Relaxed surfaces of GeS2 (I213)

Miller indices refer to the conventional cell with roughly a = 10.2 Å. A slab's termination, or an adsorbate's site, needn't be the most stable one. Unless it was free, the lattice is the bulk crystal's, which may come from another functional.

A (110) slab (12 Ge and 24 S atoms), relaxed in r2SCAN+rVV10 with the first 11 atoms held:
36
Lattice="8.8523 0 0 -2.9508 8.3461 0 0 0 28.333" pbc="T T F"
Ge 7.265 4.252 12.234
S 6.556 6.364 12.25
S 0.617 4.042 12.401
S 3.605 2.139 12.522
Ge 4.538 3.287 14.178
S 6.765 3.256 14.155
S 3.766 5.377 14.201
S 3.766 2.026 15.834
S 3.605 8.189 15.955
S -2.087 6.216 16.106
Ge 4.538 6.181 16.121
Ge -2.503 7.33 6.7
S 1.17 1.106 6.859
S 6.547 6.14 8.576
S 0.664 3.943 8.694
Ge 1.622 1.944 8.855
S 3.844 2.019 8.896
S 0.789 7.155 10.276
Ge -1.443 7.164 10.352
S 6.526 3.151 10.453
Ge 1.337 5.014 10.528
S 0.753 0.891 10.599
S 3.54 5.294 10.648
Ge 4.322 3.207 10.706
S 0.589 7.508 17.391
Ge 4.536 3.048 17.665
S 6.761 2.964 17.747
Ge 7.171 0.78 17.892
Ge -1.558 7.293 17.947
S 3.848 5.142 17.964
S 0.5 0.966 18.26
Ge 4.119 0.031 19.319
S 3.548 2.188 19.447
S 3.345 8.121 19.693
S -1.348 6.125 19.858
S -0.268 7.556 20.875

A (100) slab (24 Ge and 48 S atoms), relaxed in r2SCAN+rVV10 with the first 28 atoms held:
72
Lattice="10.2218 0 0 0 20.4436 0 0 0 24.1218" pbc="T T F"
S 3.828 3.657 10.746
S 1.283 6.565 10.746
S 3.828 13.879 10.746
S 1.283 16.786 10.746
S 6.565 1.241 10.788
S 8.768 8.981 10.788
S 6.565 11.462 10.788
S 8.768 19.203 10.788
S 8.981 3.828 10.959
S 6.351 6.394 10.959
S 8.981 14.05 10.959
S 6.351 16.615 10.959
Ge 5.111 4.918 12.061
Ge 0 5.304 12.061
Ge 5.111 15.14 12.061
Ge 0 15.526 12.061
S 1.241 3.828 13.163
S 3.87 6.394 13.163
S 1.241 14.05 13.163
S 3.87 16.615 13.163
S 3.657 1.241 13.334
S 1.454 8.981 13.334
S 3.657 11.462 13.334
S 1.454 19.203 13.334
S 6.394 3.657 13.376
S 8.939 6.565 13.376
S 6.394 13.879 13.376
S 8.939 16.786 13.376
Ge 0.702 0.472 7.302
Ge 4.409 19.971 7.302
S 6.108 10.173 7.596
S 9.224 10.27 7.596
S 8.957 1.268 8.001
S 6.375 19.176 8.001
S 3.93 1.59 8.08
S 1.181 18.853 8.08
S 6.549 3.888 8.224
S 8.742 6.386 8.212
S 0.71 9.284 8.218
S 4.401 11.159 8.218
S 6.59 14.057 8.212
S 8.783 16.555 8.224
Ge 7.666 0 9.297
Ge 7.666 10.222 9.274
Ge 5.317 2.559 9.51
Ge 10.001 7.69 9.508
Ge 5.331 12.753 9.508
Ge 10.016 17.885 9.51
Ge 7.669 5.12 9.684
Ge 7.664 15.323 9.684
Ge 2.553 5.12 14.438
Ge 2.558 15.323 14.438
Ge 4.905 2.559 14.612
Ge 0.22 7.69 14.614
Ge 4.89 12.753 14.614
Ge 0.206 17.885 14.612
Ge 2.555 0 14.824
Ge 2.555 10.222 14.848
S 3.673 3.888 15.898
S 1.48 6.386 15.91
S 9.512 9.284 15.903
S 5.821 11.159 15.903
S 3.631 14.057 15.91
S 1.438 16.555 15.898
S 6.292 1.59 16.041
S 9.041 18.853 16.041
S 1.264 1.268 16.121
S 3.847 19.176 16.121
S 4.113 10.173 16.526
S 0.998 10.27 16.526
Ge 9.52 0.472 16.82
Ge 5.812 19.971 16.82

A (110) slab (24 Ge and 48 S atoms), relaxed in r2SCAN+rVV10 with the first 22 atoms held:
72
Lattice="8.8523 0 0 -2.9508 16.6921 0 0 0 28.3558" pbc="T T F"
S 6.765 0.044 12.25
Ge 4.538 0.079 12.234
Ge -1.364 8.425 12.234
S 0.864 8.39 12.25
S 6.556 6.416 12.401
S 0.655 14.762 12.401
S 3.766 4.234 12.522
S -2.136 12.58 12.522
S 3.766 0.882 14.155
Ge 4.538 2.972 14.178
S 6.765 3.003 14.201
S 6.717 9.228 14.155
Ge -1.364 11.318 14.178
S 0.864 11.349 14.201
S 3.605 4.12 15.834
S 6.556 12.466 15.834
S 0.617 2.217 15.955
S 3.568 10.563 15.955
Ge 7.265 2.008 16.121
S 0.655 8.242 16.106
Ge 1.364 10.354 16.121
S 3.605 16.588 16.106
Ge 4.793 16.597 6.695
S -2.288 15.226 6.862
S 2.675 7.046 7.48
S 1.595 8.475 8.501
S 6.558 0.121 8.573
S 6.289 6.485 8.665
S 0.555 14.752 8.694
S 3.546 4.065 8.902
S 6.529 12.403 8.903
Ge -1.65 14.523 8.858
Ge 4.112 6.221 9.034
S 0.491 5.287 10.098
S 3.544 13.565 10.281
S 3.747 1.14 10.45
Ge 1.387 7.304 10.411
S 6.793 9.468 10.397
Ge 4.292 15.668 10.352
Ge 7.159 5.471 10.466
Ge 1.344 13.767 10.528
S 6.749 3.289 10.605
S -2.355 15.691 10.604
Ge 4.521 3.205 10.693
Ge -1.353 11.556 10.704
S 0.873 11.594 10.651
S 3.534 7.09 10.963
S 0.97 5.269 17.386
S 3.501 0.975 17.735
Ge 4.32 3.05 17.656
S 6.478 9.318 17.718
Ge -1.587 11.399 17.656
Ge 4.275 9.612 17.847
S 3.697 13.737 17.771
Ge 1.307 1.308 17.877
S 6.525 3.106 17.902
Ge 1.529 7.356 17.921
S 0.616 11.356 17.962
Ge 4.421 15.82 18.032
S 3.741 7.48 18.152
S -2.203 15.867 18.185
Ge 1.611 4.432 19.311
S 3.832 4.246 19.45
S -2.058 12.609 19.451
Ge 4.57 12.689 19.514
S 0.638 2.465 19.681
S 3.614 10.688 19.678
S 6.469 0.14 19.795
S 0.393 7.587 19.848
S 1.335 6.064 20.868
S 4.146 13.535 21.51
Ge 3.378 15.642 21.676

A (211) slab (18 Ge and 36 S atoms), relaxed in r2SCAN+rVV10 with the first 25 atoms held:
54
Lattice="8.8523 0 0 0 14.4558 0 0 0 27.4401" pbc="T T F"
S 6.717 3.765 11.123
Ge 4.538 10.705 11.105
S 6.765 10.721 11.14
S 6.556 7.077 11.236
S 6.556 0.121 11.288
S 0.864 1.905 12.144
Ge 7.488 1.943 12.148
Ge 7.265 8.898 12.306
S 0.617 9.163 12.266
S 0.864 5.444 12.354
Ge 7.488 5.421 12.385
S 3.568 7.198 13.14
S 3.605 10.872 13.113
Ge 1.364 7.364 13.349
S 6.717 1.679 14.213
Ge 4.315 9.035 14.156
S 6.519 8.937 14.405
S 6.717 5.398 14.474
S 0.864 3.493 15.313
Ge 7.488 3.477 15.278
S 0.815 10.993 15.296
S 0.655 14.305 15.409
S 0.655 7.349 15.461
S 3.814 9.133 16.317
Ge 1.587 9.171 16.321
S 4.219 10.852 6.895
S 3.595 14.23 7.091
S 2.708 3.079 7.338
Ge 3.573 8.92 7.85
S 6.308 2.032 8.089
Ge 4.611 12.594 8.191
S 6.828 12.767 8.204
Ge 4.137 1.584 8.282
S 0.529 0.317 8.736
S 1.66 3.857 8.933
Ge 7.203 0.278 9.153
Ge 1.424 1.898 10.018
S 3.771 8.882 10.069
S 3.724 12.556 10.231
S 3.562 1.406 10.394
Ge 1.244 1.67 16.561
Ge 1.366 12.625 16.692
S 3.432 1.938 16.791
S 3.575 12.523 16.997
S 6.367 14.388 17.013
S 6.502 3.613 17.247
Ge 4.238 0.061 17.676
Ge 7.035 1.666 18.195
S 1.07 8.892 18.454
S 0.37 1.666 18.621
S 0.318 12.571 18.649
Ge 0.168 10.572 19.635
S 4.502 0.144 19.906
S 5.682 1.83 20.006
